Relaxed structures from a DFT study of an O vacancy holding one H in amorphous In-Ga-Zn oxide (In:Ga:Zn = 4:2:3)

They can include metastable forms and reference structures, such as a clean host or a free molecule. Learned potentials proposed many of the starting structures, and made any amorphous part.

A periodic cell (Ga16HIn32O95Zn24, charge +1), relaxed in r2SCAN:
168
Lattice="12.9054 0 0 0 12.9054 0 0 0 12.9054" pbc="T T T"
Ga 11.435 5.922 0.007
O 9.464 1.597 0.147
O 11.18 4.097 0.08
O 11.151 8.734 0.146
O 11.598 11.8 0.081
O 0.249 6.569 0.443
O 8.309 10.27 0.459
O 2.507 4.311 0.57
In 0.281 8.759 0.73
In 11.293 0.812 0.85
O 6.683 1.094 0.826
O 5.158 6.283 0.836
In 6.247 10.788 0.793
In 8.368 8.095 0.881
O 0.541 1.261 1.036
Zn 6.353 2.989 0.986
H 9.336 5.595 1.111
O 9.933 6.37 1.137
O 3.467 1.912 1.297
O 2.299 9.024 1.325
In 10.54 10.449 1.335
Ga 3.096 0.095 1.361
Zn 1.594 2.886 1.473
O 8.061 4.035 1.52
O 4.606 11.966 1.492
Zn 8.343 0.506 1.555
Zn 3.821 5.132 1.776
O 9.881 12.347 2.069
O 12.515 10.131 2.183
In 6.605 5.901 2.324
O 5.383 3.994 2.386
Zn 0.83 6.177 2.628
O 9.485 8.955 2.612
O 6.941 11.369 2.724
O 12.038 5.421 2.803
O 2.716 6.234 2.886
O 11.489 1.688 2.961
Zn 4.361 2.294 3.01
Ga 8.554 3.285 3.111
Zn 2.502 8.377 3.074
O 2.374 12.843 3.06
Ga 5.34 12.152 3.215
In 0.559 0.91 3.337
O 8.593 1.447 3.365
O 1.132 3.05 3.354
In 10.258 6.368 3.389
O 8.21 6.348 3.549
O 0.591 7.906 3.643
O 5.538 0.949 3.819
In 11.972 3.601 3.796
In 8.117 9.968 3.827
Ga 12.877 10.392 3.917
In 10.263 0.153 4.003
O 9.919 4.151 3.992
O 6.407 8.762 3.998
O 12.258 12.16 4.124
O 4.186 11.17 4.221
O 5.503 5.945 4.354
O 3.912 3.275 4.614
O 7.292 3.442 4.556
Zn 7.134 1.416 4.71
Zn 3.538 6.382 4.704
Ga 5.53 4.143 4.849
O 3.276 8.338 4.845
Ga 2.749 12.275 4.851
O 9.117 11.457 4.965
O 11.81 9.473 5.114
In 7.168 7.178 5.173
Ga 12.533 7.76 5.194
O 1.407 10.856 5.195
O 11.075 6.64 5.328
In 4.979 9.546 5.264
O 1.359 0.915 5.353
In 1.984 3.423 5.442
O 12.82 3.726 5.708
Zn 8.898 4.096 5.712
O 10.902 0.686 5.931
O 8.592 8.686 5.891
O 2.547 5.441 6.05
In 12.71 12.473 6.249
In 10.188 10.083 6.319
O 6.413 10.877 6.32
O 8.269 5.753 6.406
O 3.627 12.842 6.365
In 2.175 9.338 6.527
Zn 7.903 12.093 6.519
O 7.983 1.16 6.591
O 5.819 4.046 6.685
O 0.745 7.774 6.709
O 10.019 3.22 6.98
O 6.214 7.636 7.038
In 9.852 6.86 7.096
O 4.028 9.89 7.105
Ga 9.85 1.422 7.201
Zn 2.396 1.052 7.334
Zn 4.801 11.681 7.293
Zn 7 2.585 7.548
In 11.93 3.895 7.54
Ga 1.765 6.32 7.461
O 11.617 11.116 7.522
O 2.544 3.02 7.601
In 7.263 9.401 7.621
O 10.649 8.538 7.741
O 8.781 10.906 7.814
Zn 4.331 3.639 7.93
In 6.687 5.705 7.914
O 0.778 0.054 7.982
O 0.616 5.192 8.382
O 10.868 5.534 8.524
O 1.403 9.939 8.504
In 12.317 9.307 8.574
O 7.816 3.953 8.749
O 2.87 7.158 8.676
O 10.399 0.739 8.825
O 5.505 2.207 8.77
Zn 10.238 11.536 9.021
O 5.503 12.057 9.038
O 12.583 2.686 9.129
O 8.182 6.777 9.101
O 2.991 0.653 9.217
O 5.231 4.921 9.195
Zn 12.393 0.757 9.31
In 1.999 11.773 9.406
In 1.585 3.382 9.549
Ga 4.755 0.722 9.564
Ga 12.302 6.031 9.729
O 0.116 7.694 9.812
O 6.861 9.508 9.754
In 9.275 5.07 9.949
Zn 3.995 6.152 9.99
In 2.068 8.562 10.112
O 11.176 9.99 10.207
In 6.523 3.404 10.349
Ga 7.308 7.783 10.392
Zn 5.253 10.646 10.373
O 3.311 10.385 10.491
O 10.135 3.268 10.617
O 0.428 12.427 10.636
O 2.963 4.484 10.673
O 9.434 12.057 10.721
O 7.517 1.598 10.835
In 9.587 1.2 10.857
O 0.122 4.715 10.958
O 10.879 6.37 11.126
O 5.8 7.004 11.057
Zn 10.675 8.369 11.195
In 8.268 10.539 11.256
O 4.769 1.162 11.376
O 1.746 2.18 11.415
Ga 11.834 3.298 11.376
O 2.987 7.218 11.53
O 8.659 8.402 11.497
Zn 12.325 10.918 11.488
O 7.975 4.725 11.616
O 11.939 1.481 11.675
O 1.003 9.637 11.803
O 6.479 11.691 11.763
Ga 6.437 0.637 11.971
Ga 0.881 0.682 12.083
In 3.594 2.844 12.122
In 1.728 5.629 12.078
O 5.522 3.71 12.226
Zn 6.333 5.557 12.281
Zn 4.611 7.744 12.581
O 4.868 9.609 12.685
In 2.861 10.352 12.662
Zn 9.217 3.551 12.753
O 2.241 12.355 12.796

A periodic cell (Ga16HIn32O95Zn24, charge +1), relaxed in HSE06:
168
Lattice="12.9054 0 0 0 12.9054 0 0 0 12.9054" pbc="T T T"
O 11.173 4.112 0.049
O 9.484 1.594 0.137
O 11.167 8.791 0.119
O 11.601 11.826 0.086
O 0.24 6.57 0.444
O 8.199 10.271 0.435
O 2.501 4.323 0.572
In 0.278 8.755 0.718
In 11.305 0.827 0.844
O 6.693 1.112 0.799
In 6.184 10.827 0.766
O 5.189 6.298 0.858
In 8.36 8.123 0.898
O 0.547 1.269 1.039
Zn 6.36 3.008 0.973
H 9.369 5.651 1.11
O 9.998 6.389 1.177
O 3.461 1.927 1.302
O 2.274 9.027 1.319
In 10.575 10.472 1.33
Ga 3.067 0.116 1.355
Zn 8.347 0.514 1.542
Zn 1.604 2.891 1.506
O 8.081 4.024 1.538
O 4.585 12.009 1.488
Zn 3.839 5.153 1.767
O 9.877 12.344 2.069
O 12.523 10.116 2.179
In 6.644 5.908 2.332
O 5.402 4.007 2.385
Zn 0.828 6.17 2.638
O 9.457 9.076 2.553
O 6.899 11.424 2.687
O 12.079 5.326 2.843
O 2.722 6.225 2.897
O 11.507 1.656 2.97
Zn 4.367 2.321 3.017
Ga 8.555 3.257 3.121
Zn 2.484 8.363 3.066
O 2.369 12.83 3.055
Ga 5.304 12.191 3.205
In 0.561 0.871 3.346
O 8.595 1.426 3.372
O 1.156 3.001 3.399
In 10.292 6.213 3.421
O 8.255 6.357 3.556
O 0.579 7.881 3.649
In 8.103 10.07 3.726
O 5.528 0.969 3.831
In 12.003 3.53 3.844
Ga 12.86 10.368 3.916
In 10.264 0.126 3.999
O 9.939 4.082 4.011
O 6.488 8.808 4.053
O 12.241 12.132 4.127
O 4.193 11.18 4.22
O 5.551 5.958 4.349
O 3.92 3.322 4.615
O 7.303 3.432 4.562
Zn 7.136 1.412 4.716
Zn 3.57 6.4 4.701
O 3.312 8.351 4.817
Ga 5.555 4.16 4.852
Ga 2.721 12.248 4.853
O 9.112 11.42 4.973
O 11.782 9.447 5.091
In 7.216 7.189 5.182
Ga 12.521 7.751 5.204
In 4.993 9.563 5.247
O 1.406 10.804 5.164
O 11.081 6.61 5.33
O 1.327 0.817 5.352
In 2.012 3.49 5.456
O 12.847 3.696 5.743
Zn 8.907 4.077 5.733
O 10.88 0.665 5.921
O 2.578 5.468 6.068
O 8.633 8.58 6.056
In 10.187 10.035 6.33
O 6.418 10.856 6.346
In 12.681 12.458 6.253
O 8.28 5.73 6.418
O 3.607 12.826 6.354
In 2.188 9.329 6.504
Zn 7.917 12.06 6.546
O 7.983 1.14 6.606
O 5.832 4.039 6.684
O 0.785 7.77 6.675
O 10.045 3.196 6.987
O 6.213 7.603 7.03
In 9.843 6.871 7.095
O 4.03 9.876 7.076
Ga 9.853 1.405 7.205
Zn 2.367 1.038 7.315
Zn 4.79 11.673 7.278
Ga 1.77 6.336 7.471
O 11.605 11.103 7.5
Zn 6.992 2.568 7.567
O 2.544 3.018 7.596
In 11.932 3.904 7.557
In 7.251 9.367 7.625
O 10.777 8.487 7.696
O 8.788 10.859 7.821
Zn 4.34 3.642 7.926
In 6.694 5.697 7.909
O 0.748 0.048 7.982
O 0.614 5.204 8.376
O 10.861 5.528 8.532
O 1.418 9.942 8.492
In 12.34 9.339 8.589
O 2.869 7.164 8.691
O 10.396 0.727 8.832
O 5.495 2.214 8.782
O 7.81 3.948 8.755
Zn 10.219 11.522 9.03
O 5.481 12.081 9.022
O 12.59 2.707 9.143
O 8.171 6.765 9.118
O 2.975 0.631 9.195
O 5.239 4.929 9.193
Zn 12.393 0.773 9.316
In 1.976 11.773 9.402
In 1.586 3.396 9.544
Ga 4.727 0.734 9.558
Ga 12.295 6.052 9.723
O 6.837 9.503 9.745
O 0.13 7.703 9.801
In 9.269 5.056 9.943
Zn 3.995 6.154 9.993
In 2.07 8.563 10.113
O 11.186 10.015 10.193
In 6.516 3.414 10.349
Zn 5.225 10.662 10.33
Ga 7.306 7.789 10.396
O 3.289 10.387 10.489
O 10.13 3.255 10.603
O 0.431 12.437 10.642
O 2.95 4.49 10.671
O 9.383 12.059 10.721
O 7.507 1.612 10.834
In 9.565 1.196 10.855
O 0.112 4.739 10.958
O 10.877 6.393 11.118
O 5.803 7.016 11.07
Zn 10.655 8.396 11.189
In 8.208 10.556 11.257
O 4.753 1.194 11.362
O 1.763 2.187 11.399
Ga 11.829 3.305 11.351
O 2.971 7.214 11.536
O 8.651 8.439 11.482
Zn 12.328 10.928 11.497
O 7.978 4.718 11.61
O 11.957 1.499 11.68
O 6.423 11.712 11.739
O 0.999 9.636 11.798
Ga 6.412 0.655 11.955
Ga 0.886 0.703 12.077
In 3.587 2.865 12.126
In 1.72 5.63 12.078
O 5.514 3.725 12.215
Zn 6.345 5.571 12.285
Zn 4.603 7.744 12.588
O 4.813 9.614 12.727
In 2.83 10.357 12.661
Zn 9.226 3.555 12.756
O 2.229 12.358 12.795
Ga 11.438 5.928 12.885
